Relaxed surfaces of AgHg7Mg8Te16 (P-4)

Miller indices refer to the conventional cell with roughly a = 9.2 Å, c = 13.1 Å. A slab's termination, or an adsorbate's site, needn't be the most stable one. Unless it was free, the lattice is the bulk crystal's, which may come from another functional.

A (100) slab (2 Ag, 14 Hg, 16 Mg and 32 Te atoms), relaxed in r2SCAN with the first 32 atoms held:
64
Lattice="9.1667 0 0 0 13.0846 0 0 0 30.4979" pbc="T T F"
Ag 0 0 11.812
Te 2.257 4.894 11.795
Te 6.909 4.894 11.829
Mg 0 6.542 11.812
Hg 4.583 6.529 11.812
Te 6.886 11.491 11.763
Mg 4.583 13.064 11.812
Te 2.281 11.491 11.861
Hg 6.858 9.86 14.048
Te 4.61 1.642 14.071
Te 9.118 1.594 14.093
Hg 2.236 3.225 14.121
Mg 6.893 3.264 14.105
Te 0.017 8.19 14.069
Te 4.555 8.175 14.131
Mg 2.293 9.821 14.086
Mg 0 0.021 16.395
Hg 4.583 0 16.395
Te 2.319 4.91 16.424
Te 6.847 4.91 16.367
Mg 4.583 6.542 16.395
Hg 0 6.555 16.395
Te 2.259 11.443 16.369
Te 6.908 11.443 16.422
Te 0.049 1.594 18.698
Te 4.557 1.642 18.72
Hg 6.931 3.225 18.67
Mg 2.274 3.264 18.686
Te 4.612 8.175 18.659
Te 9.15 8.19 18.721
Mg 6.874 9.821 18.705
Hg 2.309 9.86 18.743
Te 6.858 4.859 6.97
Te 2.254 11.393 7.016
Te 2.347 4.781 7.051
Te 6.936 11.328 7.088
Hg 0.039 6.098 7.809
Mg 4.583 6.146 7.817
Hg 4.614 12.627 7.827
Mg 9.16 12.705 7.898
Hg 6.895 3.377 9.344
Mg 2.285 3.334 9.423
Hg 2.264 10.003 9.441
Te 4.58 8.259 9.545
Mg 6.87 9.873 9.457
Te 0.025 1.723 9.621
Te 4.566 1.7 9.601
Te 9.147 8.238 9.6
Te 2.287 4.94 20.917
Te 6.901 4.975 20.937
Te 6.936 11.564 20.869
Te 2.248 11.595 20.968
Mg 4.603 0.024 21.05
Mg 0.019 6.59 21.059
Hg 4.569 6.667 21.124
Ag 9.145 0.213 21.164
Mg 6.935 2.825 22.629
Mg 2.32 9.443 22.643
Hg 6.957 9.416 22.616
Hg 2.354 2.76 22.693
Te 4.688 1.477 23.413
Te 0.076 8.068 23.409
Te 0.017 1.586 23.541
Te 4.611 8.156 23.479

A (100) slab (2 Ag, 14 Hg, 16 Mg and 32 Te atoms), relaxed in r2SCAN with the first 32 atoms held:
64
Lattice="9.1667 0 0 0 13.0846 0 0 0 30.5465" pbc="T T F"
Mg 0 0.021 11.832
Hg 4.583 0 11.832
Te 6.847 4.91 11.804
Mg 4.583 6.542 11.832
Hg 0 6.555 11.832
Te 2.259 11.443 11.806
Te 2.319 4.91 11.861
Te 6.908 11.443 11.859
Te 0.049 1.594 14.135
Hg 6.931 3.225 14.107
Mg 2.274 3.264 14.123
Te 4.612 8.175 14.096
Mg 6.874 9.821 14.142
Te 4.557 1.642 14.157
Te 9.15 8.19 14.158
Hg 2.309 9.86 14.18
Ag 0 0 16.416
Te 2.257 4.894 16.399
Te 6.909 4.894 16.432
Mg 0 6.542 16.416
Hg 4.583 6.529 16.416
Te 6.886 11.491 16.367
Mg 4.583 13.064 16.416
Te 2.281 11.491 16.465
Te 4.61 1.642 18.675
Te 9.118 1.594 18.696
Hg 2.236 3.225 18.725
Mg 6.893 3.264 18.708
Te 0.017 8.19 18.673
Te 4.555 8.175 18.735
Mg 2.293 9.821 18.689
Hg 6.858 9.86 18.651
Te 2.291 4.83 7.008
Te 2.517 11.251 7.02
Te 6.934 4.774 7.072
Te 7.1 11.629 7.167
Mg 0.015 6.132 7.834
Hg 4.626 6.093 7.843
Ag 0.399 12.649 7.901
Mg 4.654 12.699 7.855
Mg 6.859 3.334 9.447
Hg 2.178 3.38 9.401
Mg 2.344 9.909 9.418
Hg 6.903 9.974 9.37
Te 0.06 8.263 9.542
Te 9.088 1.64 9.572
Te 4.558 1.741 9.569
Te 4.62 8.247 9.618
Te 6.858 4.953 20.931
Te 2.271 11.499 20.923
Te 2.304 4.98 20.987
Te 6.892 11.517 20.983
Mg 0.002 0.071 21.066
Hg 4.568 0.141 21.123
Mg 4.59 6.593 21.084
Hg 9.146 6.689 21.126
Hg 6.913 2.803 22.714
Mg 2.3 2.854 22.703
Hg 2.333 9.357 22.705
Mg 6.887 9.392 22.697
Te 0.059 1.484 23.463
Te 4.57 1.548 23.544
Te 4.641 8.031 23.461
Te 9.16 8.095 23.544

A (112) slab (3 Ag, 21 Hg, 24 Mg and 48 Te atoms), relaxed in r2SCAN with the first 32 atoms held:
96
Lattice="12.9636 0 0 0 18.4191 0 0 0 26.0196" pbc="T T F"
Te 11.339 4.736 11.83
Mg 3.241 6.999 11.85
Te 11.316 9.317 11.805
Mg 3.229 11.623 11.85
Te 4.897 0.125 11.864
Te 11.383 0.104 11.863
Hg 9.695 2.406 11.934
Hg 3.268 2.479 11.86
Te 4.904 4.76 11.875
Mg 9.723 7.029 11.879
Te 4.82 9.318 11.872
Mg 9.735 11.604 11.868
Te 4.861 13.895 11.894
Te 11.356 13.887 11.881
Hg 3.241 16.233 11.873
Hg 9.723 16.214 11.855
Hg 12.912 9.324 14.114
Te 1.608 11.657 14.132
Te 8.103 11.67 14.14
Mg 6.495 0.142 14.163
Mg 12.95 0.125 14.18
Te 1.625 2.397 14.192
Te 8.06 2.442 14.215
Hg 0 4.733 14.166
Ag 6.482 4.733 14.166
Te 1.662 7.043 14.168
Te 8.129 6.976 14.167
Hg 6.534 9.286 14.153
Mg 0 13.943 14.166
Mg 6.482 13.943 14.166
Te 1.584 16.245 14.184
Te 8.062 16.244 14.164
Te 11.445 9.303 6.942
Te 4.944 9.294 7.011
Te 4.93 13.879 7.015
Te 11.443 13.878 7.027
Te 5.009 0.036 7.112
Te 11.483 0.031 7.121
Te 4.993 4.714 7.085
Te 11.49 4.688 7.094
Hg 10.197 7.035 7.847
Mg 3.652 11.587 7.825
Mg 10.208 11.56 7.835
Mg 3.686 16.176 7.848
Hg 3.738 2.382 7.871
Hg 10.212 2.376 7.895
Hg 3.628 6.992 7.906
Mg 10.181 16.159 7.86
Hg 6.342 9.303 9.431
Ag 12.746 9.33 9.367
Hg 12.892 13.814 9.426
Hg 6.346 13.86 9.431
Mg 6.433 0.089 9.492
Mg 12.92 0.086 9.488
Mg 6.413 4.715 9.49
Mg 12.93 4.743 9.48
Te 1.534 2.406 9.594
Te 8.012 2.401 9.618
Te 8.053 6.992 9.637
Te 1.585 11.51 9.613
Te 8.102 11.589 9.605
Te 1.563 16.204 9.577
Te 8.036 16.204 9.565
Te 1.502 7.081 9.666
Te 4.791 0.119 16.394
Te 11.305 0.215 16.431
Te 4.739 4.706 16.361
Te 11.209 4.789 16.407
Te 4.807 9.33 16.439
Te 4.847 13.956 16.42
Te 11.337 13.986 16.437
Mg 3.201 7.025 16.545
Mg 9.629 7.103 16.534
Te 11.269 9.375 16.452
Mg 3.163 2.403 16.557
Mg 9.635 2.466 16.566
Hg 3.11 11.661 16.573
Hg 9.573 11.712 16.6
Hg 9.621 16.319 16.608
Hg 3.055 16.239 16.668
Hg 0.453 4.812 18.132
Hg 6.889 4.788 18.1
Hg 6.926 0.182 18.182
Mg 0.428 9.369 18.168
Mg 6.909 9.397 18.192
Mg 0.444 13.88 18.235
Mg 6.91 13.975 18.219
Ag 0.403 18.346 18.168
Te 1.473 2.35 18.77
Te 1.75 7.099 18.923
Te 8.204 7.101 18.913
Te 8.214 2.497 18.963
Te 1.738 11.608 19.024
Te 8.176 11.682 19.029
Te 8.203 16.264 19.022
Te 1.682 16.167 19.067

A (001) slab (1 Ag, 7 Hg, 8 Mg and 16 Te atoms), relaxed in r2SCAN with the first 12 atoms held:
32
Lattice="9.1667 0 0 0 9.1667 0 0 0 27.4456" pbc="T T F"
Te 6.886 0.049 12.018
Te 2.281 9.118 12.018
Te 2.259 4.61 12.067
Te 6.908 4.557 12.067
Hg 2.309 2.236 13.649
Hg 6.858 6.931 13.649
Mg 6.874 2.274 13.688
Mg 2.293 6.893 13.688
Te 4.612 2.319 15.334
Te 9.15 2.257 15.319
Te 4.555 6.847 15.334
Te 0.017 6.909 15.319
Hg 6.975 2.224 8.632
Hg 2.192 6.943 8.632
Te 4.334 2.245 8.715
Te 4.833 6.922 8.715
Te 0.432 2.315 8.761
Te 8.735 6.852 8.761
Ag 0 0 10.344
Mg 4.583 0 10.435
Mg 0 4.583 10.395
Hg 4.583 4.583 10.364
Mg 0 0 16.974
Mg 4.583 4.583 16.975
Hg 4.583 0 17.306
Mg 2.288 2.295 17.262
Hg 0 4.583 17.265
Mg 6.879 6.872 17.262
Te 6.989 0.024 18.674
Te 6.772 4.542 18.658
Te 2.395 4.625 18.658
Te 2.178 9.142 18.674

A (111) slab (2 Ag, 14 Hg, 16 Mg and 32 Te atoms), relaxed in r2SCAN with the first 20 atoms held:
64
Lattice="12.9636 0 0 6.4818 14.6021 0 0 0 26.0415" pbc="T T F"
Te 1.621 0.82 11.527
Te 8.09 0.805 11.524
Te 11.339 8.114 11.522
Te 4.904 8.151 11.556
Hg 12.912 13.188 12.243
Hg 3.268 5.981 12.262
Hg 6.534 13.164 12.292
Hg 9.695 5.935 12.355
Te 4.897 3.748 13.008
Te 11.383 3.729 13.013
Te 8.129 10.976 13.033
Te 14.626 11.04 13.013
Hg 9.723 1.535 13.734
Hg 3.241 1.558 13.746
Ag 6.482 8.848 13.74
Hg 12.964 8.848 13.74
Te 14.588 6.638 14.5
Te 8.06 6.688 14.509
Te 11.342 13.949 14.503
Te 17.837 13.936 14.493
Te 7.77 14.319 7.257
Te 10.764 7.213 7.356
Te 14.907 9.379 8.324
Te 11.586 2.246 8.434
Hg 10.416 4.761 8.433
Te 5.04 2.179 8.458
Te 8.382 9.495 8.499
Hg 7.111 12.027 8.475
Ag 13.037 11.086 8.955
Hg 3.147 3.89 9.083
Mg 12.857 7.757 9.131
Mg 3.169 0.171 9.226
Mg 10.22 0.314 9.835
Mg 6.995 7.613 9.922
Te 8.062 5.091 10.132
Te 17.751 12.376 10.141
Te 11.198 12.59 10.082
Te 14.229 5.362 10.22
Mg 16.049 10.129 10.715
Mg 6.412 2.934 10.807
Mg 12.902 2.93 10.808
Mg 9.739 10.334 10.842
Mg 13.026 4.43 15.212
Mg 6.41 4.539 15.21
Mg 9.766 11.729 15.164
Mg 16.114 11.783 15.237
Te 4.507 9.349 15.738
Te 7.77 2.075 15.799
Te 1.762 2.411 16.048
Mg 10.274 7.291 16.028
Te 11.477 9.714 16.027
Mg 7.073 14.581 16.056
Hg 6.413 10.859 16.799
Hg 9.654 3.652 16.863
Mg 16.057 7.081 16.896
Mg 12.78 14.319 16.904
Te 11.586 5.353 17.516
Te 8.317 12.579 17.488
Te 5.212 5.371 17.559
Te 14.914 12.657 17.57
Hg 4.465 2.836 18.012
Hg 14.146 10.114 17.981
Te 4.52 0.346 18.89
Te 14.216 7.62 18.859
